Relaxed structures from a DFT study of Mo(CH2CHCH) adsorbed on Mo(110)

They can include metastable forms and reference structures, such as a clean host or a free molecule. Learned potentials proposed many of the starting structures, and made any amorphous part.

A slab (C3H4Mo65), relaxed in rev-vdW-DF2 with the first 32 atoms held:
72
Lattice="10.9074 0 0 -3.6358 10.2836 0 0 0 25" pbc="T T F"
Mo 0 0 6
Mo 2.727 0 6
Mo 5.454 0 6
Mo 8.181 0 6
Mo -0.909 2.571 6
Mo 1.818 2.571 6
Mo 4.545 2.571 6
Mo 7.272 2.571 6
Mo -1.818 5.142 6
Mo 0.909 5.142 6
Mo 3.636 5.142 6
Mo 6.363 5.142 6
Mo -2.727 7.713 6
Mo 0 7.713 6
Mo 2.727 7.713 6
Mo 5.454 7.713 6
Mo 0.909 1.285 8.226
Mo 3.636 1.285 8.226
Mo 6.363 1.285 8.226
Mo 9.089 1.285 8.226
Mo 0 3.856 8.226
Mo 2.727 3.856 8.226
Mo 5.454 3.856 8.226
Mo 8.181 3.856 8.226
Mo -0.909 6.427 8.226
Mo 1.818 6.427 8.226
Mo 4.545 6.427 8.226
Mo 7.272 6.427 8.226
Mo -1.818 8.998 8.226
Mo 0.909 8.998 8.226
Mo 3.636 8.998 8.226
Mo 6.363 8.998 8.226
Mo 4.528 2.554 10.446
Mo -1.812 5.137 10.439
Mo 0.017 7.744 10.442
Mo 0.003 0.002 10.457
Mo 2.721 0.009 10.476
Mo 1.81 2.577 10.458
Mo 7.228 2.558 10.457
Mo 9.987 2.557 10.451
Mo 3.646 5.131 10.477
Mo 6.374 5.148 10.469
Mo 0.91 5.16 10.458
Mo -2.723 7.729 10.465
Mo 2.74 7.713 10.451
Mo 5.458 7.712 10.467
Mo 1.821 10.277 10.468
Mo 4.544 10.277 10.463
Mo 0.905 1.279 12.63
Mo 3.602 1.311 12.585
Mo 6.43 1.306 12.63
Mo 9.125 1.271 12.605
Mo 8.224 3.832 12.633
Mo 2.718 3.867 12.625
Mo -0.907 6.448 12.621
Mo 1.801 6.41 12.636
Mo 4.477 6.483 12.602
Mo -1.846 9.015 12.631
Mo 0.91 8.977 12.572
Mo 3.629 9.009 12.618
Mo 6.374 8.956 12.614
Mo 0.053 3.822 12.685
Mo 5.402 3.864 12.749
Mo 7.223 6.426 12.675
C 6.996 4.665 14.296
Mo -1.531 4.929 14.428
C 5.769 2.463 14.598
H 6.729 1.846 14.655
H 6.912 5.726 14.705
C 5.956 3.867 14.911
H 4.958 1.987 15.163
H 5.281 4.334 15.635

A slab (C3H4Mo65), relaxed in rev-vdW-DF2 with the first 32 atoms held:
72
Lattice="10.9074 0 0 -3.6358 10.2836 0 0 0 25" pbc="T T F"
Mo 0 0 6
Mo 2.727 0 6
Mo 5.454 0 6
Mo 8.181 0 6
Mo -0.909 2.571 6
Mo 1.818 2.571 6
Mo 4.545 2.571 6
Mo 7.272 2.571 6
Mo -1.818 5.142 6
Mo 0.909 5.142 6
Mo 3.636 5.142 6
Mo 6.363 5.142 6
Mo -2.727 7.713 6
Mo 0 7.713 6
Mo 2.727 7.713 6
Mo 5.454 7.713 6
Mo 0.909 1.285 8.226
Mo 3.636 1.285 8.226
Mo 6.363 1.285 8.226
Mo 9.089 1.285 8.226
Mo 0 3.856 8.226
Mo 2.727 3.856 8.226
Mo 5.454 3.856 8.226
Mo 8.181 3.856 8.226
Mo -0.909 6.427 8.226
Mo 1.818 6.427 8.226
Mo 4.545 6.427 8.226
Mo 7.272 6.427 8.226
Mo -1.818 8.998 8.226
Mo 0.909 8.998 8.226
Mo 3.636 8.998 8.226
Mo 6.363 8.998 8.226
Mo 0.019 0.017 10.446
Mo 1.8 2.545 10.447
Mo 7.268 2.575 10.448
Mo 3.611 5.139 10.412
Mo 5.493 7.741 10.44
Mo 8.189 0.001 10.477
Mo 4.547 2.562 10.474
Mo 9.985 2.576 10.465
Mo 0.895 5.127 10.471
Mo 6.364 5.148 10.462
Mo 9.074 5.156 10.483
Mo -2.707 7.722 10.456
Mo 0.009 7.708 10.466
Mo 2.727 7.724 10.461
Mo -0.896 10.276 10.468
Mo 1.827 10.274 10.466
Mo 4.504 6.405 12.544
Mo 0.91 1.294 12.573
Mo 3.655 1.255 12.624
Mo 6.36 1.301 12.62
Mo 9.081 1.326 12.584
Mo 2.718 3.837 12.636
Mo 5.457 3.796 12.627
Mo 0.012 3.876 12.639
Mo 8.15 3.85 12.601
Mo -0.929 6.44 12.623
Mo -1.793 8.982 12.597
Mo 0.928 8.982 12.632
Mo 6.353 8.959 12.639
Mo 1.777 6.437 12.701
Mo 3.627 9.041 12.676
Mo 7.22 6.453 12.752
Mo 3.482 5.34 14.422
C 5.673 6.238 14.436
C 5.246 8.78 14.558
C 6.105 7.589 14.748
H 4.149 8.553 14.728
H 6.168 5.435 15.01
H 5.524 9.629 15.196
H 6.93 7.714 15.461

A slab (C3H4Mo65), relaxed in rev-vdW-DF2 with the first 32 atoms held:
72
Lattice="10.9074 0 0 -3.6358 10.2836 0 0 0 25" pbc="T T F"
Mo 0 0 6
Mo 2.727 0 6
Mo 5.454 0 6
Mo 8.181 0 6
Mo -0.909 2.571 6
Mo 1.818 2.571 6
Mo 4.545 2.571 6
Mo 7.272 2.571 6
Mo -1.818 5.142 6
Mo 0.909 5.142 6
Mo 3.636 5.142 6
Mo 6.363 5.142 6
Mo -2.727 7.713 6
Mo 0 7.713 6
Mo 2.727 7.713 6
Mo 5.454 7.713 6
Mo 0.909 1.285 8.226
Mo 3.636 1.285 8.226
Mo 6.363 1.285 8.226
Mo 9.089 1.285 8.226
Mo 0 3.856 8.226
Mo 2.727 3.856 8.226
Mo 5.454 3.856 8.226
Mo 8.181 3.856 8.226
Mo -0.909 6.427 8.226
Mo 1.818 6.427 8.226
Mo 4.545 6.427 8.226
Mo 7.272 6.427 8.226
Mo -1.818 8.998 8.226
Mo 0.909 8.998 8.226
Mo 3.636 8.998 8.226
Mo 6.363 8.998 8.226
Mo 4.528 2.549 10.436
Mo -2.716 7.745 10.434
Mo 2.722 0.004 10.467
Mo 8.178 0.002 10.469
Mo 10.89 0.018 10.472
Mo -0.905 2.579 10.463
Mo 1.814 2.567 10.456
Mo 7.269 2.56 10.477
Mo 0.914 5.139 10.463
Mo 3.635 5.13 10.462
Mo 6.378 5.134 10.451
Mo -1.815 5.161 10.455
Mo 0.006 7.711 10.47
Mo 2.736 7.709 10.47
Mo 5.468 7.715 10.454
Mo 1.809 10.273 10.459
Mo 0.909 1.283 12.593
Mo 3.644 1.3 12.598
Mo 6.324 1.298 12.625
Mo 0.019 3.86 12.589
Mo 2.715 3.866 12.613
Mo -0.883 6.435 12.601
Mo 1.83 6.425 12.62
Mo 4.523 6.42 12.638
Mo 7.28 6.451 12.636
Mo 3.659 8.93 12.591
Mo -1.827 8.985 12.59
Mo 0.892 9.001 12.597
Mo 6.34 8.991 12.62
Mo 9.044 1.264 12.723
Mo 5.453 3.867 12.671
Mo 8.245 3.869 12.727
Mo 6.436 5.095 14.539
C 7.679 1.274 14.579
H 6.571 1.483 14.708
C 8.471 2.476 14.843
C 7.97 3.815 14.946
H 7.946 0.392 15.175
H 9.451 2.306 15.312
H 8.662 4.503 15.482

A slab (C3H4Mo65), relaxed in rev-vdW-DF2 with the first 32 atoms held:
72
Lattice="10.9074 0 0 -3.6358 10.2836 0 0 0 25" pbc="T T F"
Mo 0 0 6
Mo 2.727 0 6
Mo 5.454 0 6
Mo 8.181 0 6
Mo -0.909 2.571 6
Mo 1.818 2.571 6
Mo 4.545 2.571 6
Mo 7.272 2.571 6
Mo -1.818 5.142 6
Mo 0.909 5.142 6
Mo 3.636 5.142 6
Mo 6.363 5.142 6
Mo -2.727 7.713 6
Mo 0 7.713 6
Mo 2.727 7.713 6
Mo 5.454 7.713 6
Mo 0.909 1.285 8.226
Mo 3.636 1.285 8.226
Mo 6.363 1.285 8.226
Mo 9.089 1.285 8.226
Mo 0 3.856 8.226
Mo 2.727 3.856 8.226
Mo 5.454 3.856 8.226
Mo 8.181 3.856 8.226
Mo -0.909 6.427 8.226
Mo 1.818 6.427 8.226
Mo 4.545 6.427 8.226
Mo 7.272 6.427 8.226
Mo -1.818 8.998 8.226
Mo 0.909 8.998 8.226
Mo 3.636 8.998 8.226
Mo 6.363 8.998 8.226
Mo 8.188 0.027 10.437
Mo 0.88 5.101 10.424
Mo 2.739 7.705 10.425
Mo 0.003 0.001 10.471
Mo -0.907 2.583 10.454
Mo 1.821 2.558 10.46
Mo 4.545 2.572 10.465
Mo 7.269 2.578 10.472
Mo 3.619 5.135 10.457
Mo 6.361 5.141 10.461
Mo 9.079 5.144 10.46
Mo 0 7.705 10.475
Mo 5.46 7.739 10.46
Mo 8.178 7.716 10.464
Mo -0.901 10.277 10.463
Mo 1.826 10.27 10.494
Mo 0.938 1.278 12.597
Mo 3.632 1.286 12.629
Mo 6.282 1.324 12.633
Mo 9.092 1.28 12.592
Mo 8.161 3.847 12.609
Mo -0.01 3.866 12.57
Mo 2.748 3.854 12.633
Mo 5.444 3.869 12.649
Mo -0.954 6.435 12.623
Mo 1.773 6.369 12.59
Mo 7.314 6.426 12.625
Mo -1.817 9.013 12.621
Mo 6.36 8.989 12.637
Mo 4.62 6.415 12.653
Mo 0.881 9.027 12.679
Mo 3.642 8.995 12.708
C 4.961 10.082 14.447
Mo 3.075 6.975 14.506
C 3.478 10.145 14.576
H 9.017 0.833 14.662
C 2.618 8.996 14.705
H 6.681 0.879 14.798
H 1.549 9.296 14.909
H 5.497 9.389 15.121

A slab (C3H4Mo65), relaxed in rev-vdW-DF2 with the first 32 atoms held:
72
Lattice="10.9074 0 0 -3.6358 10.2836 0 0 0 25" pbc="T T F"
Mo 0 0 6
Mo 2.727 0 6
Mo 5.454 0 6
Mo 8.181 0 6
Mo -0.909 2.571 6
Mo 1.818 2.571 6
Mo 4.545 2.571 6
Mo 7.272 2.571 6
Mo -1.818 5.142 6
Mo 0.909 5.142 6
Mo 3.636 5.142 6
Mo 6.363 5.142 6
Mo -2.727 7.713 6
Mo 0 7.713 6
Mo 2.727 7.713 6
Mo 5.454 7.713 6
Mo 0.909 1.285 8.226
Mo 3.636 1.285 8.226
Mo 6.363 1.285 8.226
Mo 9.089 1.285 8.226
Mo 0 3.856 8.226
Mo 2.727 3.856 8.226
Mo 5.454 3.856 8.226
Mo 8.181 3.856 8.226
Mo -0.909 6.427 8.226
Mo 1.818 6.427 8.226
Mo 4.545 6.427 8.226
Mo 7.272 6.427 8.226
Mo -1.818 8.998 8.226
Mo 0.909 8.998 8.226
Mo 3.636 8.998 8.226
Mo 6.363 8.998 8.226
Mo 2.734 0.001 10.445
Mo 4.562 2.586 10.45
Mo 8.142 7.691 10.443
Mo 5.461 0.008 10.466
Mo 10.901 0.001 10.473
Mo -0.898 2.57 10.472
Mo 1.837 2.587 10.454
Mo 7.275 2.57 10.454
Mo -1.813 5.133 10.455
Mo 0.911 5.14 10.456
Mo 6.365 5.133 10.47
Mo 3.635 5.151 10.467
Mo -0.007 7.705 10.455
Mo 2.722 7.721 10.466
Mo 5.436 7.702 10.452
Mo 4.558 10.275 10.484
Mo 3.647 1.337 12.613
Mo 6.375 1.259 12.632
Mo 9.061 1.312 12.645
Mo 5.46 3.842 12.58
Mo 8.194 3.845 12.606
Mo -0.004 3.852 12.613
Mo 2.7 3.877 12.612
Mo -0.883 6.41 12.6
Mo 1.819 6.428 12.617
Mo 7.287 6.41 12.57
Mo 4.553 6.452 12.594
Mo -1.786 8.98 12.603
Mo 3.623 8.999 12.63
Mo 0.918 1.317 12.71
Mo 0.948 8.963 12.7
Mo 6.373 9.011 12.751
C 10.354 0.488 14.182
H 7.297 8.533 14.346
Mo -0.816 10.173 14.447
C -3.235 9.712 14.524
H 9.817 0.907 15.057
C -2.484 9.661 15.774
H -2.32 8.669 16.213
H 0.929 0.175 16.496
